Relaxed structures from a DFT study of Sc on Mo's site at the 1/2⟨111⟩ screw dislocation in Mo (Im-3m)

They can include metastable forms and reference structures, such as a clean host or a free molecule. Learned potentials proposed many of the starting structures, and made any amorphous part.

The defect in the dipole's cell (Mo692Sc), relaxed in PBEsol with the first 510 atoms held:
693
Lattice="26.8772 -24.396 1.3538 26.8772 24.396 -1.3538 0 0 8.1315" pbc="T T T"
Mo 27.551 21.079 -1.038
Mo 37.763 12.198 -0.619
Mo 14.741 12.197 -0.55
Mo 18.612 9.994 -0.378
Mo 18.611 14.401 -0.379
Mo 33.944 14.419 -0.445
Mo 18.619 5.584 -0.28
Mo 22.465 7.778 -0.258
Mo 30.125 7.75 -0.296
Mo 26.304 9.98 -0.275
Mo 22.466 12.197 -0.3
Mo 30.128 12.197 -0.337
Mo 26.304 14.414 -0.275
Mo 22.464 16.616 -0.258
Mo 30.125 16.645 -0.294
Mo 26.291 5.543 -0.197
Mo 26.291 18.851 -0.195
Mo 30.104 21.093 -0.162
Mo 18.591 1.157 -0.052
Mo 9.552 3.385 -0.087
Mo 22.445 3.35 -0.132
Mo 26.25 1.105 -0.048
Mo 26.25 23.29 -0.046
Mo 9.573 7.785 0.066
Mo 18.54 -3.298 0.217
Mo 14.756 -1.093 0.219
Mo 13.46 5.582 0.335
Mo 13.452 9.99 0.295
Mo 36.489 14.414 0.348
Mo 4.481 -1.073 0.375
Mo 50.574 -1.123 0.409
Mo 14.707 -5.544 0.492
Mo 8.275 1.167 0.533
Mo 17.328 7.789 0.514
Mo 17.321 12.197 0.467
Mo 32.672 12.197 0.495
Mo 32.671 16.646 0.538
Mo 37.745 -9.991 0.606
Mo 4.43 3.369 0.609
Mo 21.183 9.991 0.593
Mo 28.854 9.975 0.601
Mo 25.027 12.197 0.622
Mo 21.183 14.403 0.593
Mo 28.854 14.42 0.602
Mo 10.887 -7.77 0.749
Mo 13.476 1.164 0.683
Mo 17.332 3.379 0.684
Mo 28.844 5.531 0.683
Mo 21.181 5.573 0.682
Mo 25.023 7.767 0.661
Mo 25.022 16.627 0.661
Mo 21.18 18.821 0.681
Mo 28.843 18.864 0.685
Mo 10.882 -3.336 0.824
Mo 24.998 3.333 0.777
Mo 8.274 5.585 0.841
Mo 24.997 21.062 0.779
Mo 24.946 -1.106 0.948
Mo 21.143 1.14 0.86
Mo 7.066 -5.528 0.996
Mo 28.752 -3.35 1.032
Mo 17.288 -1.068 1.019
Mo 24.905 -18.852 1.096
Mo 24.905 -5.544 1.097
Mo 21.092 -3.304 1.065
Mo 12.16 3.405 1.129
Mo 12.16 7.783 1.13
Mo 32.578 -18.811 1.182
Mo 21.071 -16.646 1.194
Mo 28.732 -16.617 1.158
Mo 24.893 -14.415 1.175
Mo 21.069 -12.198 1.237
Mo 28.731 -12.198 1.2
Mo 24.893 -9.98 1.175
Mo 21.071 -7.75 1.196
Mo 28.732 -7.779 1.159
Mo 49.321 -3.351 1.222
Mo 7.031 -1.067 1.238
Mo 32.585 -14.402 1.279
Mo 17.252 -9.977 1.346
Mo 32.585 -9.994 1.279
Mo 17.254 -5.528 1.26
Mo 16.033 9.992 1.327
Mo 35.216 12.198 1.302
Mo 16.033 14.403 1.326
Mo 35.217 16.638 1.335
Mo 36.455 -12.198 1.45
Mo 13.438 -3.337 1.432
Mo 3.176 1.141 1.397
Mo 16.046 5.584 1.418
Mo 31.4 9.973 1.448
Mo 31.4 14.422 1.449
Mo 13.434 -12.198 1.52
Mo 13.433 -7.771 1.506
Mo 19.9 7.787 1.502
Mo 23.747 9.985 1.53
Mo 19.897 12.197 1.456
Mo 27.58 12.197 1.513
Mo 23.747 14.409 1.53
Mo 19.899 16.607 1.502
Mo 31.394 18.871 1.538
Mo 40.328 -9.991 1.648
Mo 10.846 1.166 1.581
Mo 6.988 3.379 1.576
Mo 19.891 3.368 1.649
Mo 23.737 5.558 1.61
Mo 27.576 7.757 1.552
Mo 27.576 16.637 1.553
Mo 23.736 18.836 1.611
Mo 16.045 1.166 1.726
Mo 27.551 3.316 1.671
Mo 27.551 21.079 1.672
Mo 27.5 -23.273 1.845
Mo 9.613 -5.544 1.763
Mo 27.5 -1.123 1.845
Mo 23.697 1.122 1.766
Mo 23.645 -21.079 1.938
Mo 23.645 -3.317 1.94
Mo 19.838 -1.074 1.882
Mo 10.861 5.582 1.923
Mo 27.46 -18.837 2
Mo 27.46 -5.559 2.001
Mo 5.78 -3.297 2.04
Mo 9.564 -1.092 2.039
Mo 23.621 -16.638 2.058
Mo 31.297 -16.608 2.109
Mo 27.449 -14.409 2.081
Mo 23.616 -12.198 2.098
Mo 27.449 -9.986 2.081
Mo 23.62 -7.758 2.059
Mo 31.297 -7.788 2.109
Mo 19.802 -5.525 2.075
Mo 15.989 -3.308 2.129
Mo 37.763 12.198 2.091
Mo 19.796 -14.423 2.162
Mo 31.3 -12.198 2.155
Mo 19.796 -9.974 2.163
Mo 1.927 -1.089 2.201
Mo 14.747 7.785 2.193
Mo 14.741 12.197 2.161
Mo 35.164 -14.403 2.285
Mo 15.981 -12.198 2.309
Mo 35.163 -9.993 2.284
Mo 15.98 -7.759 2.277
Mo 51.823 1.105 2.303
Mo 5.729 1.157 2.31
Mo 14.768 3.384 2.347
Mo 18.612 9.994 2.332
Mo 18.611 14.401 2.332
Mo 33.944 14.419 2.266
Mo 18.619 5.584 2.431
Mo 30.125 7.75 2.415
Mo 26.304 9.98 2.436
Mo 22.466 12.197 2.411
Mo 30.128 12.197 2.373
Mo 26.304 14.414 2.436
Mo 30.125 16.645 2.417
Mo 39.037 -12.198 2.483
Mo 12.16 -9.986 2.483
Mo 12.16 -5.555 2.483
Mo 12.159 -1.109 2.486
Mo 26.291 5.543 2.514
Mo 22.465 7.778 2.452
Mo 22.464 16.616 2.452
Mo 26.291 18.851 2.515
Mo 30.104 21.093 2.549
Mo 9.552 3.385 2.624
Mo 22.445 3.35 2.579
Mo 26.25 1.105 2.663
Mo 18.591 1.157 2.659
Mo 26.25 23.29 2.665
Mo 26.199 -21.062 2.832
Mo 8.331 -3.307 2.838
Mo 26.198 -3.333 2.834
Mo 22.392 -1.089 2.766
Mo 9.573 7.785 2.777
Mo 22.353 -18.865 2.926
Mo 30.016 -18.822 2.929
Mo 26.174 -16.628 2.949
Mo 26.174 -7.768 2.95
Mo 30.016 -5.574 2.929
Mo 22.352 -5.531 2.928
Mo 18.54 -3.298 2.928
Mo 14.756 -1.093 2.93
Mo 22.342 -14.42 3.009
Mo 30.013 -14.404 3.018
Mo 26.17 -12.198 2.989
Mo 22.342 -9.975 3.01
Mo 30.013 -9.992 3.018
Mo 13.46 5.582 3.046
Mo 13.452 9.99 3.005
Mo 33.869 -16.606 3.099
Mo 18.525 -12.198 3.116
Mo 33.875 -12.198 3.144
Mo 18.525 -7.75 3.074
Mo 4.481 -1.073 3.086
Mo 50.574 -1.123 3.12
Mo 36.489 14.414 3.059
Mo 14.707 -5.544 3.203
Mo 8.275 1.167 3.243
Mo 17.328 7.789 3.224
Mo 17.321 12.197 3.178
Mo 32.672 12.197 3.205
Mo 32.671 16.646 3.249
Mo 37.745 -14.406 3.317
Mo 14.708 -9.982 3.263
Mo 37.745 -9.991 3.316
Mo 4.43 3.369 3.32
Mo 21.183 9.991 3.303
Mo 28.854 9.975 3.312
Mo 25.027 12.197 3.332
Mo 21.183 14.403 3.303
Mo 28.854 14.42 3.313
Mo 13.476 1.164 3.394
Mo 17.332 3.379 3.394
Mo 28.844 5.531 3.393
Mo 21.181 5.573 3.393
Mo 25.023 7.767 3.371
Mo 25.022 16.627 3.372
Mo 21.18 18.821 3.392
Mo 28.844 18.864 3.396
Mo 10.887 -7.77 3.459
Mo 10.882 -3.336 3.535
Mo 24.998 3.333 3.488
Mo 24.997 21.062 3.489
Mo 21.143 1.14 3.571
Mo 8.274 5.585 3.552
Mo 28.753 -21.045 3.743
Mo 7.066 -5.528 3.707
Mo 28.752 -3.35 3.743
Mo 17.288 -1.068 3.73
Mo 24.946 -1.106 3.658
Mo 24.905 -18.852 3.806
Mo 24.905 -5.544 3.808
Mo 21.092 -3.304 3.775
Mo 12.16 3.405 3.839
Mo 12.16 7.783 3.84
Mo 32.578 -18.811 3.893
Mo 21.071 -16.646 3.905
Mo 28.732 -16.617 3.869
Mo 24.893 -14.415 3.885
Mo 21.069 -12.198 3.948
Mo 28.731 -12.198 3.911
Mo 24.893 -9.98 3.886
Mo 21.071 -7.75 3.906
Mo 28.732 -7.779 3.869
Mo 49.321 -3.351 3.932
Mo 7.031 -1.067 3.949
Mo 32.585 -14.402 3.989
Mo 32.585 -9.994 3.989
Mo 17.254 -5.528 3.97
Mo 16.033 9.992 4.037
Mo 35.216 12.198 4.013
Mo 16.033 14.403 4.036
Mo 35.217 16.638 4.045
Mo 17.253 -9.977 4.056
Mo 13.438 -3.337 4.143
Mo 3.176 1.141 4.108
Mo 16.046 5.584 4.129
Mo 13.434 -12.198 4.23
Mo 36.455 -12.198 4.161
Mo 13.433 -7.771 4.217
Mo 19.9 7.787 4.213
Mo 23.747 9.985 4.24
Mo 31.4 9.973 4.158
Mo 19.897 12.197 4.166
Mo 27.58 12.197 4.223
Mo 23.747 14.409 4.24
Mo 31.4 14.422 4.159
Mo 19.899 16.607 4.212
Mo 31.394 18.871 4.248
Mo 10.846 1.166 4.292
Mo 6.988 3.379 4.286
Mo 23.737 5.558 4.321
Mo 27.576 7.757 4.262
Mo 27.576 16.637 4.264
Mo 23.736 18.836 4.321
Mo 40.328 -9.991 4.359
Mo 16.045 1.166 4.437
Mo 27.551 3.316 4.381
Mo 19.891 3.368 4.359
Mo 27.551 21.079 4.383
Mo 9.613 -5.544 4.473
Mo 23.697 1.122 4.476
Mo 27.5 -23.273 4.556
Mo 23.645 -21.079 4.649
Mo 19.838 -1.074 4.593
Mo 27.5 -1.123 4.556
Mo 10.861 5.582 4.634
Mo 27.46 -18.837 4.71
Mo 27.46 -5.559 4.711
Mo 23.645 -3.317 4.651
Mo 9.564 -1.092 4.749
Mo 23.621 -16.638 4.768
Mo 31.297 -16.608 4.82
Mo 27.449 -14.409 4.792
Mo 23.616 -12.198 4.809
Mo 27.449 -9.986 4.792
Mo 23.62 -7.758 4.77
Mo 31.297 -7.788 4.819
Mo 19.802 -5.525 4.785
Mo 5.78 -3.298 4.751
Mo 15.989 -3.308 4.839
Mo 37.763 12.198 4.802
Mo 19.796 -14.423 4.873
Mo 31.3 -12.198 4.865
Mo 19.796 -9.974 4.874
Mo 1.927 -1.089 4.911
Mo 14.747 7.785 4.903
Mo 14.741 12.197 4.871
Mo 35.164 -14.403 4.996
Mo 15.981 -12.198 5.019
Mo 35.163 -9.993 4.995
Mo 15.98 -7.759 4.987
Mo 51.823 1.105 5.013
Mo 5.729 1.157 5.021
Mo 18.612 9.994 5.043
Mo 18.611 14.401 5.042
Mo 33.944 14.419 4.976
Mo 14.768 3.384 5.058
Mo 18.619 5.584 5.141
Mo 30.125 7.75 5.125
Mo 26.304 9.98 5.146
Mo 22.466 12.197 5.121
Mo 30.128 12.197 5.084
Mo 26.304 14.414 5.146
Mo 30.125 16.645 5.127
Mo 39.037 -12.198 5.193
Mo 12.16 -9.986 5.193
Mo 12.16 -5.555 5.193
Mo 12.159 -1.109 5.196
Mo 26.291 5.543 5.224
Mo 22.465 7.778 5.163
Mo 22.464 16.616 5.163
Mo 26.291 18.851 5.226
Mo 9.552 3.385 5.334
Mo 22.445 3.35 5.289
Mo 30.104 21.093 5.259
Mo 26.25 1.105 5.373
Mo 18.591 1.157 5.369
Mo 26.25 23.29 5.375
Mo 26.199 -21.062 5.543
Mo 8.331 -3.307 5.549
Mo 26.198 -3.333 5.544
Mo 22.392 -1.089 5.476
Mo 9.573 7.785 5.487
Mo 22.353 -18.865 5.636
Mo 30.016 -18.822 5.64
Mo 30.016 -5.574 5.639
Mo 22.352 -5.531 5.639
Mo 18.54 -3.298 5.638
Mo 14.756 -1.093 5.64
Mo 26.174 -16.628 5.66
Mo 22.342 -14.42 5.719
Mo 30.013 -14.404 5.729
Mo 26.17 -12.198 5.7
Mo 22.342 -9.975 5.72
Mo 30.013 -9.992 5.729
Mo 26.174 -7.768 5.661
Mo 13.452 9.99 5.716
Mo 33.869 -16.606 5.809
Mo 18.525 -12.198 5.827
Mo 18.525 -7.75 5.785
Mo 4.481 -1.073 5.796
Mo 50.574 -1.123 5.83
Mo 13.46 5.582 5.756
Mo 36.489 14.414 5.769
Mo 33.875 -12.198 5.854
Mo 14.707 -5.544 5.913
Mo 17.328 7.789 5.935
Mo 17.321 12.197 5.888
Mo 32.672 12.197 5.916
Mo 37.745 -14.406 6.027
Mo 14.708 -9.982 5.973
Mo 37.745 -9.991 6.027
Mo 8.275 1.167 5.954
Mo 4.43 3.369 6.03
Mo 21.183 9.991 6.014
Mo 28.854 9.975 6.022
Mo 25.027 12.197 6.043
Mo 21.183 14.403 6.014
Mo 28.854 14.42 6.024
Mo 32.671 16.646 5.96
Mo 13.476 1.164 6.105
Mo 17.332 3.379 6.105
Mo 28.844 5.531 6.104
Mo 21.181 5.573 6.103
Mo 25.023 7.767 6.082
Mo 25.022 16.627 6.083
Mo 21.18 18.821 6.103
Mo 28.844 18.864 6.107
Mo 10.887 -7.77 6.17
Mo 10.882 -3.336 6.245
Mo 24.998 3.333 6.198
Mo 24.997 21.062 6.2
Mo 21.143 1.14 6.281
Mo 8.274 5.585 6.262
Mo 7.066 -5.528 6.417
Mo 17.288 -1.068 6.44
Mo 24.946 -1.106 6.369
Mo 28.753 -21.045 6.454
Mo 24.905 -18.852 6.517
Mo 24.905 -5.544 6.518
Mo 28.752 -3.35 6.453
Mo 21.092 -3.304 6.486
Mo 32.578 -18.811 6.603
Mo 21.071 -16.646 6.615
Mo 28.732 -16.617 6.579
Mo 24.893 -14.415 6.596
Mo 28.731 -12.198 6.621
Mo 24.893 -9.98 6.596
Mo 21.071 -7.75 6.617
Mo 28.732 -7.779 6.58
Mo 49.321 -3.351 6.643
Mo 12.16 3.405 6.55
Mo 12.16 7.783 6.551
Mo 32.585 -14.402 6.7
Mo 21.069 -12.198 6.658
Mo 32.585 -9.994 6.7
Mo 17.254 -5.528 6.681
Mo 7.031 -1.067 6.659
Mo 16.033 9.992 6.748
Mo 35.216 12.198 6.724
Mo 16.033 14.403 6.747
Mo 17.253 -9.977 6.767
Mo 3.176 1.141 6.819
Mo 16.046 5.584 6.839
Mo 35.217 16.638 6.756
Mo 13.434 -12.198 6.941
Mo 36.455 -12.198 6.871
Mo 13.433 -7.771 6.927
Mo 13.438 -3.337 6.854
Mo 19.9 7.787 6.924
Mo 31.4 9.973 6.869
Mo 19.897 12.197 6.877
Mo 27.58 12.197 6.934
Mo 31.4 14.422 6.87
Mo 19.899 16.607 6.923
Mo 10.846 1.166 7.003
Mo 6.988 3.379 6.997
Mo 23.737 5.558 7.032
Mo 27.576 7.757 6.973
Mo 23.747 9.985 6.951
Mo 23.747 14.409 6.951
Mo 27.576 16.637 6.974
Mo 23.736 18.836 7.032
Mo 31.394 18.871 6.959
Mo 40.328 -9.991 7.069
Mo 16.045 1.166 7.148
Mo 27.551 3.316 7.092
Mo 19.891 3.368 7.07
Mo 9.613 -5.544 7.184
Mo 23.697 1.122 7.187
Mo 27.5 -23.273 7.266
Mo 19.838 -1.074 7.304
Mo 27.5 -1.123 7.266
Mo 10.861 5.582 7.345
Mo 23.645 -21.079 7.359
Mo 27.46 -18.837 7.421
Mo 27.46 -5.559 7.421
Mo 23.645 -3.317 7.361
Mo 23.621 -16.638 7.479
Mo 31.297 -16.608 7.53
Mo 27.449 -14.409 7.502
Mo 23.616 -12.198 7.519
Mo 27.449 -9.986 7.502
Mo 23.62 -7.758 7.48
Mo 31.297 -7.788 7.529
Mo 19.802 -5.525 7.496
Mo 5.78 -3.297 7.462
Mo 15.989 -3.308 7.55
Mo 9.564 -1.092 7.46
Mo 19.796 -14.423 7.583
Mo 31.3 -12.198 7.575
Mo 19.796 -9.974 7.584
Mo 1.927 -1.089 7.622
Mo 14.747 7.785 7.614
Mo 35.164 -14.403 7.705
Mo 15.981 -12.198 7.729
Mo 35.163 -9.993 7.705
Mo 15.98 -7.759 7.698
Mo 51.823 1.105 7.724
Mo 5.729 1.157 7.732
Mo 14.768 3.384 7.769
Mo 39.037 -12.198 7.903
Mo 12.16 -9.986 7.904
Mo 12.16 -5.555 7.904
Mo 12.159 -1.109 7.907
Mo 22.392 -1.089 8.187
Mo 26.199 -21.062 8.253
Mo 22.353 -18.865 8.346
Mo 30.016 -5.574 8.349
Mo 22.352 -5.531 8.349
Mo 8.33 -3.307 8.26
Mo 26.198 -3.333 8.254
Mo 30.016 -18.822 8.35
Mo 26.174 -16.628 8.37
Mo 22.342 -14.42 8.429
Mo 30.013 -14.404 8.439
Mo 26.17 -12.198 8.41
Mo 22.342 -9.975 8.43
Mo 30.013 -9.992 8.439
Mo 26.174 -7.768 8.371
Mo 33.869 -16.606 8.519
Mo 18.525 -12.198 8.537
Mo 18.525 -7.75 8.495
Mo 33.875 -12.198 8.564
Mo 37.745 -14.406 8.737
Mo 14.708 -9.982 8.684
Mo 28.753 -21.045 9.164
Mo 33.944 9.977 -0.444
Mo 30.102 3.304 -0.163
Mo 44.132 5.529 -0.097
Mo 40.338 3.357 0.06
Mo 33.859 -3.383 0.218
Mo 37.699 -1.191 0.208
Mo 40.311 7.772 0.153
Mo 46.769 -3.37 0.289
Mo 36.489 9.983 0.348
Mo 42.931 -1.175 0.354
Mo 36.487 5.552 0.402
Mo 46.716 1.073 0.523
Mo 32.671 7.751 0.537
Mo 37.736 -5.586 0.565
Mo 36.383 1.096 0.676
Mo 32.653 3.297 0.686
Mo 46.681 5.525 0.718
Mo 41.624 -7.788 0.834
Mo 28.801 1.088 0.847
Mo 42.878 3.314 0.768
Mo 42.856 7.757 0.921
Mo 41.651 -3.39 0.989
Mo 32.6 -1.159 0.956
Mo 45.497 -5.586 1.072
Sc 39.036 1.096 1.128
Mo 39.036 5.565 1.129
Mo 39.037 9.988 1.128
Mo 32.577 -5.586 1.18
Mo 17.254 -14.417 1.345
Mo 36.422 -3.389 1.261
Mo 45.473 -1.16 1.296
Mo 35.218 7.758 1.335
Mo 36.449 -7.787 1.419
Mo 49.273 1.088 1.408
Mo 35.196 3.315 1.486
Mo 31.393 5.525 1.536
Mo 41.692 1.095 1.574
Mo 45.42 3.296 1.568
Mo 40.338 -5.587 1.688
Mo 31.358 1.073 1.73
Mo 44.205 -7.792 1.866
Mo 35.143 -1.174 1.896
Mo 41.586 5.552 1.854
Mo 41.586 9.982 1.909
Mo 31.304 -3.37 1.964
Mo 44.215 -3.383 2.034
Mo 40.373 -1.194 2.038
Mo 37.763 7.773 2.103
Mo 35.149 -5.586 2.192
Mo 48.023 -1.143 2.212
Mo 37.736 3.358 2.196
Mo 33.943 9.979 2.265
Mo 44.161 1.063 2.36
Mo 47.972 3.303 2.417
Mo 33.942 5.529 2.352
Mo 39.037 -7.785 2.482
Mo 39.036 -3.415 2.485
Mo 30.103 3.304 2.547
Mo 33.896 1.063 2.603
Mo 44.133 5.529 2.614
Mo 42.925 -5.589 2.77
Mo 30.052 -1.141 2.752
Mo 40.309 3.34 2.785
Mo 33.861 -3.381 2.927
Mo 37.718 -1.166 2.922
Mo 40.311 7.774 2.863
Mo 46.769 -3.37 3.001
Mo 18.526 -16.645 3.072
Mo 33.869 -7.791 3.097
Mo 42.934 -1.18 3.078
Mo 36.494 5.543 3.113
Mo 36.488 9.984 3.058
Mo 46.723 1.073 3.236
Mo 32.671 7.751 3.247
Mo 37.736 -5.583 3.274
Mo 36.438 1.093 3.394
Mo 32.654 3.298 3.396
Mo 46.68 5.524 3.429
Mo 41.625 -7.787 3.545
Mo 42.869 3.314 3.484
Mo 28.804 1.088 3.557
Mo 42.858 7.76 3.634
Mo 41.651 -3.392 3.699
Mo 32.601 -1.158 3.668
Mo 45.496 -5.588 3.783
Mo 39.04 5.57 3.843
Mo 39.037 9.987 3.84
Mo 32.577 -5.586 3.89
Mo 39.006 1.116 3.925
Mo 36.428 -3.385 3.971
Mo 45.469 -1.156 4.003
Mo 35.214 7.763 4.046
Mo 17.254 -14.42 4.054
Mo 36.45 -7.787 4.129
Mo 49.27 1.088 4.118
Mo 35.201 3.306 4.199
Mo 31.393 5.525 4.248
Mo 41.627 1.087 4.274
Mo 45.418 3.294 4.276
Mo 40.337 -5.585 4.398
Mo 31.354 1.073 4.442
Mo 44.205 -7.792 4.576
Mo 35.146 -1.17 4.603
Mo 41.585 5.549 4.559
Mo 41.586 9.985 4.618
Mo 31.306 -3.368 4.675
Mo 44.213 -3.384 4.747
Mo 40.358 -1.182 4.731
Mo 37.762 7.773 4.81
Mo 35.15 -5.586 4.902
Mo 48.025 -1.143 4.924
Mo 37.751 3.355 4.893
Mo 33.944 9.977 4.976
Mo 44.165 1.066 5.074
Mo 47.972 3.304 5.129
Mo 33.943 5.53 5.061
Mo 39.037 -7.786 5.192
Mo 39.037 -3.411 5.193
Mo 33.909 1.067 5.31
Mo 30.102 3.305 5.256
Mo 44.13 5.529 5.326
Mo 42.923 -5.587 5.481
Mo 30.05 -1.142 5.461
Mo 40.322 3.354 5.495
Mo 33.86 -3.384 5.636
Mo 37.713 -1.18 5.647
Mo 40.312 7.773 5.578
Mo 46.768 -3.369 5.71
Mo 18.527 -16.645 5.782
Mo 33.868 -7.792 5.807
Mo 42.928 -1.171 5.778
Mo 36.488 5.55 5.829
Mo 36.489 9.985 5.77
Mo 46.72 1.072 5.942
Mo 37.737 -5.585 5.986
Mo 32.669 7.751 5.959
Mo 36.447 1.09 6.109
Mo 32.656 3.294 6.109
Mo 46.681 5.525 6.138
Mo 42.872 3.305 6.187
Mo 41.624 -7.787 6.255
Mo 28.804 1.088 6.268
Mo 42.859 7.763 6.342
Mo 41.646 -3.386 6.411
Mo 32.605 -1.155 6.381
Mo 45.497 -5.587 6.493
Mo 39.065 1.115 6.464
Mo 39.032 5.57 6.545
Mo 39.038 9.987 6.549
Mo 32.577 -5.587 6.601
Mo 36.423 -3.39 6.683
Mo 45.473 -1.158 6.715
Mo 17.254 -14.419 6.766
Mo 36.449 -7.787 6.839
Mo 49.271 1.089 6.83
Mo 35.216 7.761 6.754
Mo 35.204 3.316 6.901
Mo 41.635 1.092 6.989
Mo 45.42 3.298 6.988
Mo 31.394 5.524 6.957
Mo 40.338 -5.584 7.11
Mo 31.35 1.074 7.149
Mo 44.205 -7.791 7.286
Mo 35.139 -1.179 7.304
Mo 41.579 5.543 7.274
Mo 41.586 9.984 7.331
Mo 31.304 -3.369 7.383
Mo 44.212 -3.381 7.455
Mo 40.354 -1.169 7.455
Mo 37.762 7.774 7.525
Mo 35.148 -5.588 7.613
Mo 48.023 -1.142 7.633
Mo 37.764 3.341 7.603
Mo 44.178 1.063 7.781
Mo 47.971 3.303 7.838
Mo 33.941 5.529 7.773
Mo 39.037 -7.785 7.902
Mo 39.039 -3.415 7.902
Mo 33.913 1.064 8.024
Mo 42.924 -5.586 8.191
Mo 30.052 -1.142 8.173
Mo 18.526 -16.646 8.493
Mo 33.869 -7.791 8.518
